Relaxed structures: C2/m AlNbO4(110) on Fd-3m La2Hf2O7(110)

2 cells of AlNbO4(110) on 1 of La2Hf2O7(110), with [1-12] along [1-10]; the film is strained by +4.5% and −0.6% in the plane and −1.6% along its normal. The learned potential PET-MAD placed the film on the substrate, for up to three pairs of terminations. DFT then relaxed up to 6 Å on each side of the interface, with the rest of the substrate held and the rest of the film rigid, and the same atoms of each slab alone.

The interface (24 Al, 20 Hf, 20 La, 24 Nb and 166 O atoms), relaxed in r2SCAN+rVV10:
254
Lattice="7.5917 0 0 0 10.7363 0 0 0 53.76" pbc="T T F"
O 1.687 8.109 6.627
O 5.905 8.106 6.632
La 3.79 9.571 6.837
Hf 7.59 9.229 6.971
O 1.476 0.012 7.188
O 6.118 0.011 7.186
O 3.797 0.723 8.466
La 1.924 6.697 8.599
La 5.668 6.697 8.598
O 0 2.124 8.719
O 3.796 5.185 8.708
O 0.001 5.505 8.736
O 3.793 8.301 8.654
Hf 1.805 1.203 8.789
Hf 5.788 1.2 8.789
O 0.002 8.545 8.783
O 2.256 2.701 10.154
O 5.335 2.703 10.151
O 1.581 10.7 10.29
O 6.01 10.699 10.293
La 7.59 4.045 10.454
Hf 3.795 4.097 10.479
Hf 0 9.323 10.681
La 3.795 9.255 10.695
O 2.236 5.364 10.976
O 5.355 5.362 10.978
O 1.579 8.074 10.967
O 6.014 8.072 10.964
O 3.796 0 12.5
La 1.898 1.342 12.5
La 5.694 1.342 12.5
O 0 2.684 12.5
O 3.796 3.165 12.5
O 0 5.849 12.5
Hf 1.898 6.71 12.5
Hf 5.694 6.71 12.5
O 3.796 7.572 12.5
O 0 10.256 12.5
O 2.238 5.368 14.058
O 5.354 5.368 14.058
O 1.558 8.052 14.058
O 6.034 8.052 14.058
La 0 4.026 14.398
Hf 3.796 4.026 14.398
Hf 0 9.394 14.398
La 3.796 9.394 14.398
O 1.558 0 14.738
O 6.034 0 14.738
O 2.238 2.684 14.738
O 5.354 2.684 14.738
O 3.796 0.481 16.296
Hf 1.898 1.342 16.296
Hf 5.694 1.342 16.296
O 0 2.203 16.296
O 3.796 4.887 16.296
O 0 5.368 16.296
La 1.898 6.71 16.296
La 5.694 6.71 16.296
O 3.796 8.052 16.296
O 0 8.533 16.296
O 1.558 0 17.854
O 6.034 0 17.854
O 2.238 2.684 17.854
O 5.354 2.684 17.854
La 0 4.026 18.194
Hf 3.796 4.026 18.194
Hf 0 9.394 18.194
La 3.796 9.394 18.194
O 2.238 5.368 18.534
O 5.354 5.368 18.534
O 1.558 8.052 18.534
O 6.034 8.052 18.534
La 1.902 1.391 20.031
O 3.765 0.009 20.105
La 5.652 1.415 20.085
O 0.01 2.715 20.139
O 3.748 3.186 20.131
O 0.004 5.853 20.066
Hf 1.892 6.673 20.087
Hf 5.71 6.678 20.071
O 3.809 7.543 20.084
O 0.016 10.317 20.093
O 1.547 8.2 21.407
O 2.246 5.366 21.643
O 5.384 5.358 21.635
O 6.02 8.058 21.625
La 3.699 9.22 21.929
Hf 7.585 9.342 21.917
Hf 3.799 4.139 22.147
La 0.067 4.057 22.171
O 5.941 10.723 22.242
O 5.326 2.71 22.356
O 1.502 10.721 22.517
O 2.273 2.74 22.596
Hf 5.709 1.247 23.704
La 5.763 6.695 23.78
O 0.157 8.384 23.753
Hf 1.788 1.317 23.907
O 7.529 2.144 23.869
O 3.873 5.106 23.949
O 0.117 5.448 23.935
O 3.83 8.13 23.905
O 3.761 0.693 24.163
La 2.032 6.536 24.475
O 6.243 10.633 25.129
Hf 7.513 9.194 25.557
O 5.981 7.98 25.84
O 1.94 8.6 25.837
La 4.13 9.554 25.797
O 1.328 0.589 25.921
O 1.032 6.619 27.085
O 4.767 1.398 27.168
O 3.571 7.313 27.491
O 4.17 4.152 27.576
O 0.27 9.439 27.585
O 7.231 2.046 27.725
Al 1.89 8.255 27.654
Nb 0.957 0.791 27.808
Al 5.642 2.974 27.826
O 6.519 4.694 27.937
O 2.797 10.008 28.021
Nb 4.807 6.056 28.054
O 2.383 1.853 28.508
Nb 0.408 5.787 28.617
O 6.237 7.192 28.604
Nb 4.175 0.47 28.69
O 1.701 4.526 28.84
O 5.461 9.897 28.755
Al 3.128 3.458 29.054
Al 6.966 8.898 29.102
O 1.149 7.803 29.305
O 4.859 2.511 29.385
O 0.353 0.007 29.602
O 4.161 5.591 29.685
O 3.851 0.639 30.624
O 0.054 5.979 30.612
O 3.136 3.452 30.932
O 6.935 8.758 30.936
Al 4.779 2.357 31.24
Al 0.968 7.692 31.193
Nb 0.05 0.15 31.496
O 6.302 1.355 31.456
O 2.492 6.733 31.524
Nb 3.82 5.541 31.603
O 5.564 4.021 31.681
O 1.786 9.373 31.672
O 1.484 1.227 32.061
O 5.264 6.596 32.126
Nb 7.025 5.083 32.228
Nb 3.229 10.451 32.228
O 0.752 3.863 32.354
O 4.548 9.232 32.354
Al 2.276 2.856 32.574
Al 6.072 8.224 32.574
O 3.915 1.807 32.808
O 0.119 7.175 32.808
O 3.224 4.567 33.143
O 7.02 9.935 33.143
O 6.684 5.289 34.132
O 2.888 10.657 34.132
O 2.196 2.684 34.468
O 5.992 8.052 34.468
Al 3.836 1.633 34.703
Al 0.04 7.001 34.703
O 5.36 0.628 34.923
O 1.564 5.996 34.923
Nb 2.879 4.774 35.047
Nb 6.675 10.142 35.047
O 4.657 3.268 35.194
O 0.861 8.637 35.194
O 0.515 0.485 35.599
O 4.311 5.853 35.599
Nb 6.088 4.348 35.741
Nb 2.292 9.716 35.741
O 7.407 3.128 35.867
O 3.611 8.496 35.867
Al 1.339 2.121 36.087
Al 5.135 7.489 36.087
O 2.978 1.072 36.322
O 6.774 6.44 36.322
O 2.287 3.832 36.656
O 6.083 9.2 36.656
O 5.747 4.554 37.646
O 1.951 9.922 37.646
O 1.259 1.949 37.981
O 5.055 7.317 37.981
Al 2.899 0.898 38.217
Al 6.695 6.266 38.217
O 0.627 5.261 38.436
O 4.423 10.629 38.436
Nb 1.942 4.039 38.561
Nb 5.738 9.407 38.561
O 3.72 2.533 38.707
O 7.515 7.902 38.707
O 3.374 5.118 39.113
O 7.169 10.486 39.113
Nb 5.151 3.613 39.255
Nb 1.355 8.981 39.255
O 6.47 2.393 39.381
O 2.674 7.762 39.381
Al 0.402 1.386 39.601
Al 4.198 6.754 39.601
O 2.041 0.337 39.835
O 5.836 5.705 39.835
O 1.35 3.097 40.169
O 5.146 8.465 40.169
O 4.81 3.819 41.159
O 1.014 9.187 41.159
O 0.322 1.214 41.495
O 4.118 6.582 41.495
Al 1.962 0.163 41.73
Al 5.758 5.531 41.73
O 7.282 4.526 41.95
O 3.486 9.894 41.95
Nb 1.005 3.304 42.074
Nb 4.801 8.672 42.074
O 2.783 1.798 42.221
O 6.578 7.167 42.221
O 2.466 4.379 42.587
O 6.262 9.747 42.587
Nb 4.222 2.86 42.706
Nb 0.426 8.228 42.706
O 5.543 1.657 42.809
O 1.747 7.025 42.809
Al 7.068 0.677 43.088
Al 3.272 6.045 43.088
O 4.89 4.968 43.388
O 1.094 10.336 43.388
O 0.404 2.425 43.719
O 4.2 7.793 43.719
O 3.775 2.839 44.588
O 7.571 8.207 44.588
O 6.91 0.501 44.928
O 3.114 5.869 44.928
Al 4.858 4.981 45.291
Al 1.062 10.349 45.291
O 6.246 3.848 45.517
O 2.45 9.216 45.517
Nb 7.561 2.595 45.741
Nb 3.765 7.963 45.741
O 1.772 1.214 45.854
O 5.568 6.582 45.854
Nb 3.265 2.369 46.252
Nb 7.06 7.737 46.252
O 1.43 3.732 46.388
O 5.226 9.1 46.388
Al 6.075 0.063 46.488
Al 2.279 5.431 46.488
O 4.475 1.063 46.699
O 0.679 6.431 46.699
O 3.793 4.246 46.75
O 7.589 9.614 46.75
O 6.941 1.588 47.139
O 3.146 6.956 47.139

The strained slab of C2/m AlNbO4(110) alone (24 Al, 24 Nb and 96 O atoms), relaxed in r2SCAN+rVV10:
144
Lattice="7.5917 0 0 0 10.7363 0 0 0 33.6" pbc="T T F"
O 4.885 1.429 6.805
O 1.089 6.797 6.805
O 4.22 4.125 7.23
O 0.424 9.493 7.23
O 7.344 1.937 7.278
O 3.548 7.305 7.278
Al 5.747 2.944 7.471
Al 1.951 8.312 7.471
O 6.588 4.649 7.567
O 2.792 10.018 7.567
Nb 0.97 0.634 7.694
Nb 4.765 6.002 7.694
O 2.461 1.804 8.097
O 6.257 7.172 8.097
Nb 4.248 0.438 8.212
Nb 0.452 5.806 8.212
O 1.78 4.566 8.449
O 5.575 9.934 8.449
Al 3.15 3.408 8.665
Al 6.946 8.776 8.665
O 4.921 2.478 9.028
O 1.125 7.846 9.028
O 0.475 0.193 9.375
O 4.271 5.561 9.375
O 3.816 0.586 10.234
O 0.021 5.954 10.234
O 3.133 3.41 10.557
O 6.929 8.778 10.557
Al 4.745 2.315 10.864
Al 0.949 7.684 10.863
O 6.274 1.336 11.154
O 2.479 6.704 11.154
Nb 0.021 0.153 11.255
Nb 3.817 5.521 11.255
O 5.551 3.993 11.357
O 1.755 9.361 11.357
O 1.454 1.212 11.8
O 5.249 6.581 11.8
Nb 7.014 5.061 11.875
Nb 3.218 10.429 11.875
O 0.741 3.841 12.001
O 4.537 9.209 12.001
Al 2.265 2.834 12.221
Al 6.061 8.202 12.221
O 3.904 1.784 12.455
O 0.108 7.153 12.455
O 3.213 4.545 12.79
O 7.009 9.913 12.79
O 6.673 5.267 13.779
O 2.877 10.635 13.779
O 2.185 2.662 14.115
O 5.981 8.03 14.115
Al 3.825 1.611 14.35
Al 0.029 6.979 14.35
O 5.349 0.606 14.57
O 1.553 5.974 14.57
Nb 2.868 4.752 14.695
Nb 6.664 10.12 14.695
O 4.646 3.246 14.841
O 0.85 8.614 14.841
O 0.504 0.462 15.246
O 4.299 5.831 15.246
Nb 6.077 4.326 15.388
Nb 2.281 9.694 15.388
O 7.396 3.106 15.514
O 3.6 8.474 15.514
Al 1.328 2.099 15.735
Al 5.124 7.467 15.735
O 2.966 1.05 15.969
O 6.762 6.418 15.969
O 2.276 3.81 16.303
O 6.071 9.178 16.303
O 5.736 4.532 17.293
O 1.94 9.9 17.293
O 1.248 1.927 17.628
O 5.044 7.295 17.628
Al 2.888 0.876 17.864
Al 6.684 6.244 17.864
O 0.616 5.239 18.083
O 4.412 10.607 18.083
Nb 1.931 4.017 18.208
Nb 5.727 9.385 18.208
O 3.708 2.511 18.354
O 7.504 7.879 18.354
O 3.362 5.096 18.76
O 7.158 10.464 18.76
Nb 5.14 3.591 18.902
Nb 1.344 8.959 18.902
O 6.459 2.371 19.028
O 2.663 7.739 19.028
Al 0.391 1.363 19.248
Al 4.187 6.732 19.248
O 2.029 0.314 19.482
O 5.825 5.683 19.482
O 1.338 3.075 19.817
O 5.134 8.443 19.817
O 4.798 3.797 20.806
O 1.003 9.165 20.806
O 0.311 1.192 21.142
O 4.107 6.56 21.142
Al 1.951 0.141 21.377
Al 5.747 5.509 21.377
O 7.27 4.504 21.597
O 3.475 9.872 21.597
Nb 0.994 3.282 21.721
Nb 4.79 8.65 21.721
O 2.771 1.776 21.868
O 6.567 7.144 21.868
O 2.455 4.356 22.234
O 6.251 9.725 22.234
Nb 4.21 2.838 22.353
Nb 0.415 8.206 22.353
O 5.532 1.635 22.457
O 1.736 7.003 22.457
Al 7.057 0.655 22.735
Al 3.261 6.023 22.735
O 4.879 4.946 23.035
O 1.083 10.314 23.035
O 0.393 2.403 23.366
O 4.189 7.771 23.366
O 3.764 2.817 24.235
O 7.56 8.185 24.235
O 6.899 0.479 24.576
O 3.103 5.847 24.576
Al 4.847 4.959 24.938
Al 1.051 10.327 24.938
O 6.235 3.826 25.164
O 2.439 9.194 25.164
Nb 7.55 2.572 25.388
Nb 3.754 7.941 25.388
O 1.761 1.192 25.501
O 5.557 6.56 25.501
Nb 3.253 2.346 25.899
Nb 7.049 7.715 25.899
O 1.419 3.71 26.035
O 5.215 9.078 26.035
Al 6.064 0.041 26.135
Al 2.268 5.409 26.135
O 4.463 1.04 26.346
O 0.668 6.409 26.346
O 3.782 4.224 26.397
O 7.578 9.592 26.397
O 6.93 1.566 26.787
O 3.134 6.934 26.787
